Relaxed surfaces of BaW6Br3Cl11 (P1)

Miller indices refer to the conventional cell with roughly a = 9.4 Å, b = 9.5 Å, c = 9.6 Å, alpha = 62.0°, beta = 61.5°, gamma = 61.7°. A slab's termination, or an adsorbate's site, needn't be the most stable one. Unless it was free, the lattice is the bulk crystal's, which may come from another functional.

A (101) slab (2 Ba, 6 Br, 22 Cl and 12 W atoms), relaxed in r2SCAN with the first 18 atoms held:
42
Lattice="9.7375 0 0 -0.022 9.4485 0 0 0 30.7398" pbc="T T F"
W 8.375 8.732 12.446
Cl 7.829 3.945 12.688
Cl 3.004 9.061 12.881
Cl 6.346 7.49 13.084
Cl 1.289 2.667 13.447
W 0.742 0.235 13.704
Cl 0.115 7.256 13.831
Br 8.049 0.862 14.539
Cl 3.709 5.109 14.736
Cl 1.625 0.254 16.004
Br 7.033 4.544 16.213
Br 5.202 7.742 16.809
W 4.597 5.182 17.033
Cl 4.051 2.742 17.306
Cl 8.741 7.352 17.684
Cl 2.313 5.794 17.867
Cl 7.227 1.46 18.099
W 6.686 6.138 18.296
Cl 8.5 0.177 7.957
Br 2.007 9.044 9.386
Br 0.205 2.797 9.981
W 9.317 0.229 10.187
Cl 8.75 7.224 10.479
Cl 3.754 2.425 10.886
Cl 7.029 0.841 11.043
Cl 2.23 5.966 11.239
W 1.675 1.184 11.463
W 1.044 8.1 11.659
Ba 4.986 4.947 12.075
W 9.001 1.814 12.247
W 6.074 3.608 18.497
Ba 0.353 0.467 18.68
W 4.272 6.771 19.086
W 3.671 4.236 19.279
Cl 3.066 8.887 19.549
Cl 8.047 4.566 19.704
Cl 1.617 2.97 19.881
Cl 6.307 7.629 20.278
W 5.758 5.185 20.55
Cl 5.136 2.749 20.653
Br 3.315 5.808 21.362
Cl 6.561 5.171 22.782

A (011) slab (2 Ba, 6 Br, 22 Cl and 12 W atoms), relaxed in r2SCAN with the first 18 atoms held:
42
Lattice="9.4336 0 0 -0.0945 9.8207 0 0 0 30.7801" pbc="T T F"
W 7.597 8.786 12.363
Cl 5.552 7.53 12.921
Cl 0.471 2.735 12.953
Cl 1.921 6.15 13.034
Br 6.769 1.033 13.731
Cl 2.253 9.66 13.735
W 9.346 0.43 13.757
Cl 8.699 7.906 14.447
Cl 4.104 3.356 14.689
Cl 0.075 1.203 16.091
Cl 4.779 6.49 16.346
W 4.217 4.14 17.023
Br 1.646 4.737 16.956
Br 6.805 3.537 17.066
Cl 3.67 1.834 17.839
Cl 2.141 8.276 17.786
Cl 7.931 6.842 17.905
W 5.866 5.603 18.424
Cl 8.949 8.458 7.961
Cl 0.278 1.713 9.569
W 9.059 9.169 10.223
Br 6.477 9.774 10.182
Br 2.23 8.571 10.282
Cl 7.05 3.505 11.036
Cl 3.426 2.092 11.095
Cl 8.518 6.855 11.057
W 1.372 0.814 11.633
W 8.267 1.405 11.588
Ba 4.485 4.767 12.113
W 0.703 8.207 12.41
W 3.329 6.191 18.378
Ba 8.99 9.628 18.684
W 5.294 3.172 19.197
W 2.754 3.754 19.155
Cl 0.718 2.461 19.729
Cl 4.963 7.534 19.735
Cl 6.539 1.097 19.775
Cl 6.857 4.622 20.504
Br 1.822 5.819 20.523
W 4.414 5.22 20.559
Cl 3.865 2.861 21.221
Cl 4.594 5.914 22.818

A (110) slab (2 Ba, 6 Br, 22 Cl and 12 W atoms), relaxed in r2SCAN with the first 20 atoms held:
42
Lattice="9.6717 0 0 -0.07 9.6089 0 0 0 30.7149" pbc="T T F"
W 0.939 7.723 12.312
W 1.505 0.674 12.473
Br 6.668 0.213 12.913
Cl 2.166 5.667 12.888
Cl 3.444 2.011 13.199
Cl 8.593 6.817 13.493
W 9.056 9.272 13.719
Cl 9.624 2.117 13.808
Cl 1.729 8.779 14.454
Cl 6.309 4.207 14.668
Cl 8.251 9.236 16.047
Cl 3.147 4.63 16.271
Br 5.001 1.535 16.812
W 5.496 4.126 16.992
Cl 5.959 6.588 17.234
Cl 1.469 1.803 17.545
Br 7.954 3.589 17.81
Cl 2.74 7.75 17.873
W 3.438 3.111 18.243
W 3.944 5.669 18.408
Cl 1.322 9.334 7.965
Cl 7.951 0.155 9.513
Br 0.069 6.666 10.051
W 0.575 9.267 10.215
Cl 1.105 2.136 10.478
Cl 6.194 6.91 10.818
Cl 7.517 3.273 11.092
Br 3.038 8.733 11.057
W 8.186 8.251 11.48
W 8.76 1.2 11.639
Ba 4.885 4.466 12.087
Ba -0.005 8.932 18.644
W 5.864 2.584 19.08
W 6.36 5.143 19.236
Cl 7.13 0.533 19.665
Br 1.842 4.678 19.666
Cl 8.323 6.51 19.924
Cl 3.843 1.665 20.254
W 4.306 4.134 20.496
Cl 4.816 6.598 20.562
Cl 6.666 3.644 21.208
Cl 3.57 4.13 22.749

A (112) slab (3 Ba, 9 Br, 33 Cl and 18 W atoms), relaxed in r2SCAN with the first 33 atoms held:
63
Lattice="9.6717 0 0 -0.0993 13.552 0 0 0 32.525" pbc="T T F"
W 1.336 6.81 12.49
Cl 6.818 13.181 12.698
W 8.596 7.669 12.976
Br 4.832 2.52 13.567
Cl 0.939 8.887 13.835
Cl 1.299 1.801 13.87
Cl 3.275 6.152 13.861
Cl 3.573 12.634 13.878
Cl 9.455 5.549 13.998
W 5.69 0.308 14.724
Cl 7.391 8.306 15.028
W 3.269 1.169 15.211
Br 7.784 1.625 15.667
Cl 6.381 11.772 15.885
Cl 6.14 4.795 16.127
W 5.327 2.469 16.163
Ba 4.681 7.495 16.252
W 4.036 12.531 16.34
Cl 3.231 10.204 16.421
Cl 2.978 3.215 16.63
Br 1.578 13.363 16.85
W 6.187 0.274 17.288
Cl 1.997 6.645 17.497
W 3.775 1.132 17.775
Br 9.583 9.536 18.365
Cl 5.79 2.351 18.634
Cl 8.423 6.098 18.676
Cl 6.051 8.816 18.669
Cl 8.026 13.168 18.66
Cl 4.534 12.564 18.797
W 0.769 7.323 19.522
Cl 2.57 1.77 19.827
W 8.02 8.185 20.01
Cl 2.044 6.216 7.969
Br -0.009 9.074 8.773
Cl 8.479 5.617 9.089
Cl 6.189 8.31 9.088
W 0.841 6.845 9.917
W 8.08 7.711 10.409
Br 2.928 8.181 10.881
Cl 1.628 4.738 11.098
Cl 1.194 11.442 11.286
W 0.472 9.008 11.365
W 8.955 5.517 11.537
Ba 9.532 0.493 11.631
Cl 8.153 3.132 11.558
Cl 7.795 9.763 11.852
Br 6.502 6.334 12.063
Br 2.86 8.654 20.457
Cl 1.564 5.223 20.658
Ba 9.6 0.947 20.885
W 0.407 9.481 20.969
Cl 1.209 11.868 20.991
W 8.892 5.99 21.136
Cl 8.182 3.556 21.266
Cl 7.728 10.245 21.423
Br 6.437 6.803 21.631
W 1.276 7.281 22.091
W 8.524 8.141 22.582
Cl 3.132 6.65 23.441
Cl 0.881 9.363 23.421
Cl 9.378 6.006 23.584
Cl 7.341 8.715 24.555
